Relaxed structures from a DFT study of the gas-phase silylation NbF5 + Si2Cl6 → Nb(SiCl3)F4 + SiCl3F

They can include metastable forms and fragments. Learned potentials proposed many of the starting structures.

A free molecule (3 Cl, 4 F, 1 Nb and 1 Si atoms, singlet), relaxed in ωB97X-D3(BJ):
9
pbc="F F F"
Nb 0.506 0.765 0.87
Cl 0.239 -0.064 -2.522
Si -0.588 -0.861 -0.83
Cl -2.61 -0.778 -0.953
Cl -0.043 -2.805 -0.645
F 1.834 -0.539 0.743
F -1.072 1.687 0.496
F 1.581 2.093 0.188
F 0.154 0.502 2.652
